Relaxed structures: Cu3Sn with Ag on 6 of 30 Cu sites and Pb on 2 of 10 Sn sites

The cell and atoms relaxed within their starting symmetry. The learned potential PET-MAD chose the sites of any additives.

The crystal (Ag6Cu24Pb2Sn8), relaxed in r2SCAN:
{"group": "Amm2", "cell": {"a": 4.32, "b": 5.618, "c": 50.705}, "sites": [["Ag", "2a", 0, 0, 0.8866], ["Ag", "2b", 0.5, 0, 0.3283], ["Ag", "4d", 0, 0.2418, 0.8089], ["Ag", "4e", 0.5, 0.2464, 0.7749], ["Cu", "2a", 0, 0, 0.5694], ["Cu", "2a", 0, 0, 0.6625], ["Cu", "2a", 0, 0, 0.7554], ["Cu", "2a", 0, 0, 0.9772], ["Cu", "2b", 0.5, 0, 0.0341], ["Cu", "2b", 0.5, 0, 0.126], ["Cu", "2b", 0.5, 0, 0.2164], ["Cu", "2b", 0.5, 0, 0.4429], ["Cu", "4d", 0, 0.2271, 0.4286], ["Cu", "4d", 0, 0.2314, 0.0205], ["Cu", "4d", 0, 0.2492, 0.2056], ["Cu", "4d", 0, 0.2498, 0.6129], ["Cu", "4e", 0.5, 0.2266, 0.3993], ["Cu", "4e", 0.5, 0.2304, 0.9907], ["Cu", "4e", 0.5, 0.2428, 0.6754], ["Cu", "4e", 0.5, 0.246, 0.5834], ["Pb", "2a", 0, 0, 0.3713], ["Pb", "2b", 0.5, 0, 0.8442], ["Sn", "2a", 0, 0, 0.0678], ["Sn", "2a", 0, 0, 0.1597], ["Sn", "2a", 0, 0, 0.2516], ["Sn", "2a", 0, 0, 0.4757], ["Sn", "2b", 0.5, 0, 0.5365], ["Sn", "2b", 0.5, 0, 0.6291], ["Sn", "2b", 0.5, 0, 0.7222], ["Sn", "2b", 0.5, 0, 0.9427]]}
